Relaxed structures from a DFT study of these cases:
- the sublimation Cu2(C10H19N2)2(s) → Cu2(C10H19N2)2(g) (C10H19N2 has SMILES CC(C)(C)N=C1CCC(C)(C)[N-]1); molecular crystal, 2 formula units per primitive cell
- the sublimation 1/2 Cu2(C10H19N2)2(s) → CuC10H19N2(g) (C10H19N2 has SMILES CC(C)(C)N=C1CCC(C)(C)[N-]1); molecular crystal, 2 formula units per primitive cell
- gaseous Cu2(C10H19N2)2 in the saturated vapor over solid Cu2(C10H19N2)2 (C10H19N2 has SMILES CC(C)(C)N=C1CCC(C)(C)[N-]1); molecular crystal, 2 formula units per primitive cell
- gaseous CuC10H19N2 in the saturated vapor over solid Cu2(C10H19N2)2 (C10H19N2 has SMILES CC(C)(C)N=C1CCC(C)(C)[N-]1); molecular crystal, 2 formula units per primitive cell
- gaseous Cu2(C10H19N2)2 (C10H19N2 has SMILES CC(C)(C)N=C1CCC(C)(C)[N-]1); 2 formula units per primitive cell
- gaseous CuC10H19N2, the monomer of Cu2(C10H19N2)2 (C10H19N2 has SMILES CC(C)(C)N=C1CCC(C)(C)[N-]1); 2 formula units per primitive cell

They can include metastable forms, forms that only their symmetry keeps from distorting, and reference structures, such as a clean host or a free molecule. Many lattices were held, and may come from another functional.

The crystal (Cu2(C10H19N2)2), relaxed in rev-vdW-DF2 with the lattice free:
{"group": "P2_1/c", "cell": {"a": 10.035, "b": 9.354, "c": 12.033, "beta": 107.11}, "sites": [["C", "4e", 0.0862, 0.0315, 0.3808], ["C", "4e", 0.1099, 0.1718, 0.2138], ["C", "4e", 0.123, 0.2069, 0.9051], ["C", "4e", 0.1619, 0.1594, 0.347], ["C", "4e", 0.2415, 0.6602, 0.5197], ["C", "4e", 0.3158, 0.7334, 0.2198], ["C", "4e", 0.3663, 0.7043, 0.6211], ["C", "4e", 0.39, 0.156, 0.7925], ["C", "4e", 0.4113, 0.2133, 0.3716], ["C", "4e", 0.4691, 0.5802, 0.6656], ["Cu", "4e", 0.3776, 0.5315, 0.9885], ["H", "4e", 0.005, 0.6693, 0.316], ["H", "4e", 0.0087, 0.1948, 0.8814], ["H", "4e", 0.0275, 0.5493, 0.1479], ["H", "4e", 0.1084, 0.5676, 0.8398], ["H", "4e", 0.1194, 0.0163, 0.476], ["H", "4e", 0.1429, 0.2287, 0.6812], ["H", "4e", 0.1483, 0.0808, 0.1738], ["H", "4e", 0.1633, 0.2172, 0.0002], ["H", "4e", 0.1656, 0.1082, 0.8796], ["H", "4e", 0.1697, 0.7492, 0.99], ["H", "4e", 0.1829, 0.573, 0.5455], ["H", "4e", 0.2481, 0.6897, 0.7471], ["H", "4e", 0.2565, 0.6342, 0.1904], ["H", "4e", 0.2767, 0.6231, 0.4459], ["H", "4e", 0.3022, 0.0882, 0.796], ["H", "4e", 0.3689, 0.1918, 0.7012], ["H", "4e", 0.4041, 0.7081, 0.2967], ["H", "4e", 0.4441, 0.5171, 0.7342], ["H", "4e", 0.4675, 0.5078, 0.5925], ["N", "4e", 0.3139, 0.1284, 0.3918], ["N", "4e", 0.4517, 0.6885, 0.0818]]}

A free molecule (20 C, 2 Cu, 38 H and 4 N atoms), relaxed in rev-vdW-DF2:
64
pbc="F F F"
H -3.372 2.211 2.132
H -4.302 3.41 1.195
H -2.762 3.875 1.931
H -1.851 3.403 -1.741
H -1.587 4.489 -0.359
H -3.219 4.319 -1.045
H -3.141 1.287 -1.532
H -4.506 2.208 -0.839
H -3.841 0.799 0.04
H 3.372 -2.211 -2.132
H 4.302 -3.41 -1.195
H 2.762 -3.875 -1.931
H 1.851 -3.403 1.741
H 1.587 -4.489 0.359
H 3.219 -4.319 1.045
H 3.141 -1.287 1.532
H 4.506 -2.208 0.839
H 3.841 -0.799 -0.04
H -0.717 -1.653 -3.918
H -2.441 -2.056 -4.18
H -1.981 -0.519 -3.39
H -3.229 -2.622 -0.526
H -3.584 -1.183 -1.519
H -3.878 -2.811 -2.184
H 0.717 1.653 3.918
H 2.441 2.056 4.18
H 1.981 0.519 3.39
H 3.229 2.622 0.526
H 3.584 1.183 1.519
H 3.878 2.811 2.184
H 0.806 -3.338 -2.868
H 0.737 -4.385 -1.444
H -0.806 3.338 2.868
H -0.737 4.385 1.444
H -1.669 -4.285 -1.331
H -1.47 -4.21 -3.102
H 1.669 4.285 1.331
H 1.47 4.21 3.102
C 0.325 -2.245 -1.081
C -0.325 2.245 1.081
N -1.361 1.787 0.377
N 1.361 -1.787 -0.377
N -0.836 -1.579 -1.182
N 0.836 1.579 1.182
Cu -1.147 0.099 -0.436
Cu 1.147 -0.099 0.436
C -3.286 3.053 1.428
C -2.292 3.773 -0.803
C -3.581 1.663 -0.593
C 3.286 -3.053 -1.428
C 2.292 -3.773 0.803
C 3.581 -1.663 0.593
C -1.727 -1.586 -3.483
C -3.202 -2.215 -1.549
C 1.727 1.586 3.483
C 3.202 2.215 1.549
C 0.267 -3.518 -1.922
C -0.267 3.518 1.922
C -1.231 -3.699 -2.156
C 1.231 3.699 2.156
C -2.591 2.587 0.133
C 2.591 -2.587 -0.133
C -1.779 -2.259 -2.102
C 1.779 2.259 2.102

A free molecule (10 C, 1 Cu, 19 H and 2 N atoms), relaxed in rev-vdW-DF2:
32
pbc="F F F"
H 1.478 -2.75 -0.234
H 1.51 -3.36 1.444
H 0.023 -2.642 0.794
H 1.384 0.107 3.016
H -0.076 -0.846 2.651
H 1.331 -1.637 3.405
H 3.511 -0.233 1.699
H 3.47 -1.98 2.087
H 3.571 -1.435 0.385
H -1.057 -0.003 -2.933
H -2.32 1.193 -3.345
H -0.591 1.642 -3.426
H -1.793 3.33 -0.271
H -1.135 3.624 -1.902
H -2.832 3.107 -1.71
H -1.256 -1.373 -0.732
H -1.523 -0.896 0.953
H -2.628 1.152 0.339
H -3.119 0.191 -1.079
Cu 1.935 1.554 -0.528
N 1.27 -0.121 0.328
C 0.057 0.212 -0.107
N -0.041 1.356 -0.791
C 1.119 -2.564 0.79
C 1.024 -0.874 2.67
C 3.135 -1.214 1.371
C -1.337 1.06 -2.863
C -1.811 2.983 -1.315
C -1.283 -0.508 -0.047
C -2.251 0.586 -0.529
C 1.603 -1.185 1.278
C -1.368 1.524 -1.398
